Relaxed point defects in Sr4Ga8Ge15 (R3)

Each is one defect in a periodic cell, named by the atoms that it adds and removes. Nearby atoms may have rearranged, and its site needn't be the most stable one. Unless it was free, the lattice is the bulk crystal's, which may come from another functional.

Ga in place of one Ge atom (Ga17Ge29Sr8, charge +2, atomic moments summing to 0.6 μB), relaxed in r2SCAN+rVV10:
54
Lattice="7.5483 4.358 6.1686 -7.5483 4.358 6.1686 0 -8.716 6.1686" pbc="T T T"
Ge 0.852 -2.202 2.608
Ge 1.469 1.816 2.6
Ga 0 -0.007 3.38
Ga -3.744 0.025 4.597
Ga 1.895 3.242 4.62
Sr -1.799 2.975 4.696
Sr -1.638 -3.216 4.753
Sr 3.62 0.205 4.761
Ge 4.311 3.515 5.001
Ge -0.005 0.001 5.843
Ge 1.483 -1.829 6.627
Ge -2.335 -0.353 6.616
Ge 0.89 2.188 6.634
Ge -2.3 -6.346 7.333
Ga 0.068 -5.493 7.258
Ga -4.778 2.697 7.309
Ga 4.727 2.786 7.312
Ge -4.325 5.154 7.332
Ge 6.592 1.161 7.375
Ge -3.765 -4.366 7.705
Ge -1.888 5.439 7.71
Sr 1.93 5.422 7.771
Sr 3.548 -4.4 7.889
Ge 0.001 -3.182 8.078
Ga -2.347 -2.351 8.092
Ga 3.236 -0.833 8.088
Ge -2.75 1.575 8.121
Ge 2.782 1.592 8.094
Ga -0.878 3.2 8.089
Ge 5.208 4.709 8.772
Sr 0.027 0 9.274
Ga -5.207 -4.696 9.732
Ga -1.483 6.843 9.729
Ge 0.842 -3.251 10.42
Ge 2.765 -1.668 10.387
Ge -2.783 -1.598 10.385
Ge 2.421 2.37 10.407
Ge 0.088 3.204 10.364
Ge -3.185 0.84 10.461
Ga -5.655 1.105 10.773
Ge -6.612 -1.155 11.097
Ge 2.324 6.323 11.15
Ge 4.772 -2.774 11.182
Ge -4.747 -2.739 11.196
Ge -0.01 5.483 11.2
Ga 2.432 0.324 11.824
Ga -0.934 -2.243 11.86
Ga -1.41 1.915 11.854
Sr -0.009 8.682 12.345
Ga 0.087 -0.096 12.759
Sr 1.781 3.47 13.652
Ge -1.876 3.241 13.889
Ge -0.03 -0.058 15.156
Ga -0.846 2.161 15.875

Ga in place of one Ge atom (Ga17Ge29Sr8, charge +4, atomic moments summing to 0.6 μB), relaxed in r2SCAN+rVV10:
54
Lattice="7.5483 4.358 6.1686 -7.5483 4.358 6.1686 0 -8.716 6.1686" pbc="T T T"
Ge 0.814 -2.181 2.595
Ge 1.443 1.824 2.604
Ga -0.034 0.004 3.376
Ga 1.876 -3.216 4.6
Ga 1.896 3.241 4.602
Sr -1.643 -3.197 4.731
Sr -1.804 2.897 4.691
Sr 3.683 0.218 4.808
Ge -5.202 1.958 4.989
Ge -0.012 0.031 5.833
Sr 7.523 4.341 6.19
Ge 1.465 -1.792 6.615
Ge -2.329 -0.352 6.588
Ge 0.893 2.203 6.644
Ge -2.309 -6.347 7.331
Ga 0.043 -5.471 7.262
Ge 6.583 1.18 7.333
Ga -4.796 2.717 7.322
Ga 4.714 2.81 7.258
Ge -4.33 5.174 7.368
Sr 3.46 -4.439 7.733
Ge 5.628 -1.095 7.711
Sr -5.604 -0.79 7.667
Ge -1.881 5.452 7.722
Sr 1.964 5.358 7.756
Ge -0.024 -3.154 8.059
Ga -2.375 -2.338 8.06
Ga 3.204 -0.809 8.096
Ge -2.749 1.575 8.093
Ge 2.775 1.613 8.103
Ga -0.89 3.196 8.09
Ge 5.18 4.698 8.745
Sr 0.032 0.019 9.262
Ga -5.141 -4.697 9.786
Ge 0.821 -3.275 10.389
Ge 2.718 -1.689 10.38
Ge -2.819 -1.587 10.351
Ge -3.208 0.844 10.435
Ge 2.397 2.371 10.42
Ge 0.053 3.192 10.406
Ga 3.794 4.367 10.762
Ge 4.316 -5.159 11.109
Ge -6.609 -1.139 11.115
Ge -4.745 -2.728 11.233
Ge 4.775 -2.729 11.163
Ge 0.028 5.495 11.185
Ga -0.978 -2.3 11.788
Ga 2.419 0.321 11.83
Ga -1.474 1.889 11.881
Ga -0.02 -0.138 12.79
Ge 3.77 -0.022 13.876
Ge 0.056 0.003 15.184
Ga -1.45 -1.828 15.874
Ga -0.841 2.213 15.864

Ge in place of one Sr atom (Ga16Ge31Sr7, charge -2), relaxed in r2SCAN+rVV10:
54
Lattice="7.5483 4.358 6.1686 -7.5483 4.358 6.1686 0 -8.716 6.1686" pbc="T T T"
Ge 0.809 -2.214 2.587
Ge 1.532 1.826 2.653
Ga 0.006 -0.008 3.345
Ga 1.924 3.254 4.649
Sr -1.782 2.912 4.682
Sr -1.621 -3.374 4.912
Ge 0 0.003 5.839
Ge 6.63 4.199 6.382
Ge 1.503 -1.844 6.61
Ge -2.348 -0.355 6.61
Ge 0.895 2.202 6.655
Ga 4.636 2.645 7.22
Ga 0.118 -5.539 7.317
Ge 6.596 1.177 7.266
Ga -4.855 2.66 7.26
Ge -4.331 5.102 7.344
Ge -2.271 -6.237 7.408
Ge 5.654 -1.104 7.749
Ge -1.884 5.444 7.709
Ge -3.809 -4.287 7.76
Ge 0.033 -3.188 8.097
Ga -2.324 -2.348 8.121
Ga 3.228 -0.878 8.134
Ge -2.787 1.602 8.074
Ga -0.881 3.195 8.091
Ge 2.72 1.545 8.167
Ge 5.2 4.687 8.698
Sr -0.039 -0.005 9.255
Ga -5.212 -4.596 9.774
Ga 6.681 -2.173 9.769
Ge 2.756 -1.705 10.431
Ge -2.799 -1.551 10.404
Ge -3.212 0.896 10.428
Ge 0.036 3.227 10.382
Ge 0.807 -3.237 10.461
Ge 2.357 2.329 10.462
Ga -5.668 1.1 10.737
Ga 3.766 4.336 10.746
Sr -3.743 4.334 10.782
Ge 4.375 -5.215 11.091
Ge 2.384 6.36 11.08
Ge -6.606 -1.133 11.158
Ge 0.023 5.551 11.16
Ge -4.756 -2.708 11.253
Ge 4.851 -2.669 11.281
Ga -0.941 -2.152 11.884
Ga 2.366 0.264 11.876
Ga -1.417 1.891 11.882
Ge 0.029 0.027 12.676
Sr 1.42 3.045 13.713
Sr -3.71 -0.233 13.762
Sr 1.793 -2.79 13.86
Ge 0.034 0.053 15.123
Ga -1.402 -1.823 15.844

Ge in place of one Sr atom (Ga16Ge31Sr7, charge -1, atomic moments summing to 0.4 μB), relaxed in r2SCAN+rVV10:
54
Lattice="7.5483 4.358 6.1686 -7.5483 4.358 6.1686 0 -8.716 6.1686" pbc="T T T"
Ge 1.532 1.814 2.652
Ga 0.032 -0.023 3.361
Ga 1.918 3.247 4.646
Sr -1.845 2.913 4.727
Sr -1.567 -3.282 4.903
Ge -0.009 -0.003 5.844
Ge 6.649 4.113 6.486
Ge 1.495 -1.846 6.602
Ge -2.353 -0.356 6.628
Ge 0.875 2.2 6.64
Ga -4.839 2.678 7.241
Ga 0.116 -5.541 7.327
Ge 6.606 1.189 7.291
Ga 4.62 2.681 7.283
Ge -4.336 5.119 7.316
Ge -2.259 -6.28 7.398
Ge -3.768 -4.305 7.742
Ge 5.643 -1.091 7.747
Ge -1.898 5.453 7.727
Ge 0.047 -3.194 8.101
Ga -2.315 -2.354 8.127
Ga 3.219 -0.869 8.107
Ge -2.776 1.616 8.076
Ge 2.702 1.55 8.147
Ga -0.875 3.21 8.095
Ge 5.22 4.69 8.746
Ge -6.701 2.135 8.751
Sr -0.051 -0.017 9.26
Ga -5.212 -4.607 9.741
Ga 6.658 -2.16 9.773
Ge 2.738 -1.678 10.41
Ge -2.799 -1.546 10.404
Ge -3.212 0.896 10.426
Ge 0.035 3.218 10.386
Ge 0.819 -3.238 10.467
Ge 2.363 2.331 10.458
Sr -3.732 4.29 10.647
Ga -5.665 1.079 10.742
Ga 3.756 4.33 10.767
Ge 4.371 -5.191 11.121
Ge 2.363 6.359 11.067
Ge -4.759 -2.711 11.22
Ge -6.623 -1.143 11.161
Ge 0.027 5.54 11.165
Ge 4.798 -2.709 11.264
Ga -0.943 -2.154 11.898
Ga 2.374 0.279 11.878
Ga -1.417 1.89 11.885
Ge 0.03 0.03 12.675
Sr 1.422 3.061 13.714
Sr 1.832 -2.788 13.795
Sr -3.7 -0.216 13.77
Ge 0.012 0.058 15.122
Ga -1.405 -1.812 15.858

Ge in place of one Ga atom (Ga31Ge61Sr16, charge +1), relaxed in r2SCAN+rVV10:
108
Lattice="-7.5483 13.074 0 7.5483 13.074 0 -7.5483 4.358 -12.3372" pbc="T T T"
Ge -7.545 21.802 -11.986
Ge -6.082 11.193 -11.89
Ge -9.905 12.743 -11.893
Ge -6.639 15.28 -11.897
Ga -7.5 7.572 -11.214
Ge -0.918 14.254 -11.16
Ga -12.334 15.789 -11.236
Ga -2.813 15.851 -11.218
Ge -11.896 18.239 -11.169
Ge -2.284 19.797 -11.145
Sr -5.66 18.973 -10.99
Sr -10.97 21.611 -10.96
Sr -6.04 24.909 -11.032
Ge -1.919 12 -10.779
Ge -9.439 18.487 -10.776
Ge -3.734 21.807 -10.772
Ge -7.56 9.88 -10.396
Ga -9.892 10.745 -10.388
Ga -4.355 12.212 -10.391
Ge -10.307 14.685 -10.412
Ge -4.77 14.655 -10.399
Ga -8.391 16.268 -10.41
Ge -6.08 6.2 -9.713
Ge -2.344 17.764 -9.708
Ge -6.679 28.305 -9.72
Ge -7.553 21.797 -9.557
Sr -7.549 13.071 -9.279
Ge 0.002 17.42 -8.943
Ga -0.919 10.893 -8.798
Ga -8.975 19.919 -8.796
Ga -5.201 21.514 -8.799
Ge -6.754 9.827 -8.054
Ge -4.836 11.407 -8.103
Ge -10.771 14.007 -8.068
Ge -5.139 15.395 -8.067
Ge -7.469 16.255 -8.122
Ge -2.805 24.638 -8.109
Ga -5.655 7.625 -7.732
Ga -3.778 17.441 -7.727
Ga -5.669 27.234 -7.73
Sr -3.814 4.505 -7.508
Sr -2.007 20.508 -7.466
Ge -3.217 7.871 -7.387
Sr -1.683 14.09 -7.422
Ge -5.218 19.433 -7.409
Ge -6.668 25.002 -7.396
Ge -2.817 10.304 -7.294
Ge -7.519 18.557 -7.311
Ge -4.763 23.451 -7.304
Ga -8.5 10.911 -6.603
Ga -5.203 13.349 -6.608
Ga -8.958 14.971 -6.617
Ge 0.005 17.425 -6.485
Sr -0.004 8.716 -6.136
Ge -7.547 13.085 -5.821
Ge 1.473 15.557 -5.721
Ge -2.351 17.091 -5.725
Ge 0.896 19.641 -5.733
Ga -2.835 7.144 -5.056
Ga -4.788 20.121 -5.066
Ge -0.938 5.537 -4.997
Ge -2.28 11.095 -4.983
Ga 0.067 11.94 -5.046
Ge -4.337 22.581 -5.002
Sr -5.595 10.227 -4.799
Sr -6.06 16.262 -4.845
Sr -3.477 25.92 -4.769
Ge -1.929 3.277 -4.616
Ge -3.74 13.097 -4.611
Ge -1.88 22.841 -4.612
Ge -4.781 5.928 -4.24
Ge -0.017 14.25 -4.229
Ga -2.348 15.106 -4.209
Ga 3.189 16.565 -4.216
Ge -2.745 19.039 -4.246
Ga -0.838 20.625 -4.229
Ge -2.341 9.049 -3.557
Ge 1.469 10.547 -3.556
Ge -6.689 19.59 -3.566
Ge -7.553 13.082 -3.396
Sr 0 17.43 -3.066
Ga -0.001 8.703 -2.779
Ga -0.925 2.18 -2.628
Ga -5.195 12.802 -2.631
Ga -1.422 24.27 -2.627
Ge 0.786 14.183 -1.886
Ge 2.712 15.754 -1.929
Ge -2.813 15.93 -1.935
Ge -3.221 18.376 -1.9
Ge 2.415 19.745 -1.905
Ge 0.09 20.618 -1.948
Ga -3.784 8.726 -1.582
Ga 1.901 11.983 -1.581
Ga -5.671 18.517 -1.583
Sr 3.546 8.857 -1.388
Sr -1.888 11.636 -1.386
Sr -1.6 5.527 -1.325
Ge 0.866 3.22 -1.216
Ge -5.206 10.728 -1.229
Ge 4.338 12.216 -1.206
Ge -4.774 14.746 -1.137
Ge 4.73 14.651 -1.121
Ge 0.044 22.92 -1.14
Ga -0.962 15.269 -0.433
Ga 2.355 17.7 -0.438
Ga -1.405 19.342 -0.448
Ge 0.004 8.711 -0.331
Sr -7.552 13.076 -0.031

Ga in place of one Ge atom (Ga33Ge59Sr16, charge -1), relaxed in r2SCAN+rVV10:
108
Lattice="-7.5483 13.074 0 7.5483 13.074 0 -7.5483 4.358 -12.3372" pbc="T T T"
Sr -7.538 4.354 -12.319
Ge -7.543 21.804 -11.992
Ge -6.09 11.188 -11.89
Ge -9.911 12.745 -11.898
Ge -6.655 15.274 -11.912
Ga -7.492 7.58 -11.211
Ge -0.939 14.25 -11.161
Ga -12.346 15.767 -11.213
Ga -2.83 15.857 -11.223
Ge -11.89 18.227 -11.163
Ge -2.286 19.807 -11.148
Sr -5.607 18.948 -10.972
Sr -6.056 24.992 -11.027
Sr -11.021 21.561 -10.94
Ge -1.926 11.992 -10.782
Ge -9.432 18.484 -10.784
Ge -3.74 21.812 -10.782
Ge -7.575 9.887 -10.394
Ga -9.904 10.751 -10.39
Ga -4.358 12.202 -10.395
Ge -4.781 14.647 -10.416
Ge -10.302 14.685 -10.412
Ga -8.394 16.266 -10.423
Ge -6.083 6.196 -9.721
Ge 0.838 15.23 -9.718
Ge -2.346 17.764 -9.724
Ge -7.554 21.796 -9.562
Sr -7.54 13.072 -9.269
Ga -0.004 17.423 -8.948
Ga -0.922 10.893 -8.796
Ga -8.97 19.91 -8.797
Ga -5.197 21.512 -8.8
Ge -6.761 9.824 -8.056
Ge -4.837 11.399 -8.109
Ge -10.774 14.007 -8.068
Ge -5.153 15.374 -8.079
Ge -7.471 16.259 -8.132
Ge -2.809 24.64 -8.11
Ga -5.679 27.228 -7.75
Ga -5.649 7.627 -7.745
Ga -3.784 17.425 -7.744
Sr -4 4.505 -7.56
Sr -1.899 20.325 -7.523
Ge -3.21 7.846 -7.377
Sr -1.667 14.17 -7.363
Ge -5.206 19.435 -7.404
Ge -6.676 25.001 -7.389
Ge -2.814 10.284 -7.292
Ge -7.507 18.558 -7.316
Ge -4.768 23.451 -7.31
Ga -8.503 10.912 -6.606
Ga -5.177 13.342 -6.604
Ga -8.959 14.976 -6.624
Ge 0.018 17.434 -6.501
Sr -0.018 8.729 -6.132
Ge -7.543 13.088 -5.829
Ge 1.473 15.554 -5.724
Ge -2.337 17.117 -5.715
Ge 0.919 19.641 -5.722
Ga -4.785 20.135 -5.07
Ge -0.914 5.521 -5.003
Ga -2.816 7.122 -5.048
Ge -2.288 11.086 -4.985
Ga 0.055 11.929 -5.041
Ge -4.336 22.591 -5.008
Sr -5.544 10.338 -4.832
Sr -6.011 16.131 -4.816
Sr -3.458 25.926 -4.774
Ge -1.916 3.273 -4.617
Ga -3.72 13.111 -4.607
Ge -1.881 22.845 -4.617
Ge -4.766 5.924 -4.228
Ge -0.025 14.253 -4.227
Ga -2.363 15.117 -4.216
Ga 3.2 16.56 -4.222
Ge -2.749 19.06 -4.238
Ga -0.831 20.632 -4.239
Ge -2.329 9.037 -3.564
Ge 1.472 10.542 -3.552
Ge -6.678 19.58 -3.57
Ge -7.549 13.077 -3.391
Sr -0.012 17.423 -3.116
Ga 0.005 8.689 -2.779
Ga -0.922 2.175 -2.625
Ga -5.176 12.798 -2.639
Ga -1.429 24.272 -2.628
Ge 0.081 20.612 -1.951
Ge 0.79 14.186 -1.884
Ge 2.711 15.763 -1.934
Ge -2.809 15.937 -1.938
Ge -3.222 18.383 -1.892
Ge 2.411 19.755 -1.901
Ga -3.788 8.742 -1.589
Ga 1.896 11.985 -1.582
Ga -5.671 18.512 -1.583
Sr -1.942 11.705 -1.491
Sr 3.546 8.871 -1.375
Sr -1.587 5.528 -1.32
Ge -5.228 10.734 -1.213
Ge 4.332 12.226 -1.212
Ge -6.676 16.288 -1.215
Ge -4.767 14.734 -1.133
Ge 4.731 14.659 -1.122
Ge 0.026 22.914 -1.138
Ga -0.957 15.271 -0.435
Ga 2.351 17.711 -0.445
Ga -1.407 19.335 -0.446
Ge -0.004 8.704 -0.334

One Sr vacancy (Ga32Ge60Sr15, charge -2), relaxed in r2SCAN+rVV10:
107
Lattice="-7.5483 13.074 0 7.5483 13.074 0 -7.5483 4.358 -12.3372" pbc="T T T"
Sr -0.016 17.435 -12.29
Ge -7.551 21.805 -11.999
Ge -6.088 11.192 -11.883
Ge -9.902 12.738 -11.889
Ge -6.637 15.278 -11.898
Ga -7.495 7.576 -11.203
Ge -0.943 14.254 -11.165
Ga -12.333 15.769 -11.227
Ga -2.832 15.873 -11.223
Ge -11.888 18.229 -11.162
Ge -2.286 19.808 -11.134
Sr -6.081 24.966 -11.051
Sr -10.998 21.564 -10.951
Sr -5.553 18.944 -10.936
Ge -1.926 11.993 -10.787
Ge -9.429 18.481 -10.782
Ge -3.748 21.817 -10.788
Ge -7.561 9.883 -10.378
Ga -9.897 10.741 -10.377
Ga -4.355 12.204 -10.384
Ge -4.768 14.646 -10.4
Ge -10.294 14.684 -10.408
Ga -8.382 16.267 -10.404
Ge -6.078 6.19 -9.716
Ge -2.341 17.765 -9.728
Ge -6.687 28.299 -9.731
Ge -7.557 21.797 -9.568
Sr -7.54 13.066 -9.263
Ga -0.012 17.422 -8.944
Ga -0.916 10.895 -8.799
Ga -8.982 19.915 -8.793
Ga -5.195 21.509 -8.799
Ge -4.831 11.411 -8.096
Ge -10.765 14.007 -8.062
Ge -5.119 15.412 -8.066
Ge -7.461 16.253 -8.117
Ge -2.798 24.637 -8.096
Ge -6.746 9.844 -8.038
Ga -5.669 7.632 -7.737
Ga -3.752 17.487 -7.746
Ga -5.667 27.228 -7.744
Sr -4.042 4.557 -7.512
Sr -1.585 14.273 -7.476
Ge -3.22 7.871 -7.377
Ge -5.213 19.444 -7.405
Ge -6.668 24.999 -7.38
Ge -2.808 10.305 -7.294
Ge -7.51 18.561 -7.317
Ge -4.762 23.443 -7.311
Ga -8.494 10.912 -6.589
Ga -5.193 13.361 -6.611
Ga -8.949 14.971 -6.61
Ge -0.011 17.429 -6.5
Sr -7.536 21.777 -6.148
Ge -7.536 13.091 -5.804
Ge 1.45 15.552 -5.718
Ge -2.366 17.096 -5.716
Ge 0.893 19.631 -5.734
Ga -4.778 20.12 -5.076
Ge -0.934 5.529 -5.002
Ga -2.829 7.135 -5.049
Ge -2.285 11.089 -4.978
Ga 0.059 11.93 -5.037
Ge -4.33 22.578 -5.003
Sr -6.056 16.27 -4.877
Sr -5.624 10.207 -4.82
Sr -3.455 25.898 -4.785
Ge -1.928 3.275 -4.614
Ge -3.739 13.092 -4.607
Ge -1.882 22.851 -4.598
Ga -0.851 20.627 -4.278
Ge -4.783 5.927 -4.245
Ge -0.028 14.238 -4.219
Ga -2.356 15.111 -4.221
Ga 3.189 16.563 -4.222
Ge -2.749 19.045 -4.24
Ge -2.342 9.048 -3.555
Ge 1.477 10.54 -3.555
Ge -6.692 19.583 -3.564
Ge -7.552 13.09 -3.374
Sr -0.005 17.441 -3.126
Ga 0 8.697 -2.781
Ga -0.927 2.188 -2.619
Ga -5.195 12.794 -2.628
Ga -1.429 24.274 -2.625
Ge 0.079 20.622 -1.97
Ge 0.791 14.184 -1.88
Ge 2.707 15.762 -1.936
Ge -2.804 15.916 -1.934
Ge -3.219 18.359 -1.901
Ge 2.407 19.744 -1.907
Ga -3.783 8.719 -1.58
Ga 1.9 11.984 -1.584
Ga -5.668 18.511 -1.578
Sr 3.584 8.884 -1.364
Sr -1.905 11.634 -1.363
Sr -1.597 5.487 -1.294
Ge -5.207 10.72 -1.229
Ge 4.336 12.231 -1.216
Ge -6.667 16.281 -1.211
Ge -4.763 14.728 -1.133
Ge 4.729 14.673 -1.106
Ge 0.036 22.92 -1.141
Ga -1.41 19.341 -0.459
Ga -0.95 15.265 -0.43
Ga 2.351 17.705 -0.444
Ge 0.004 8.709 -0.331
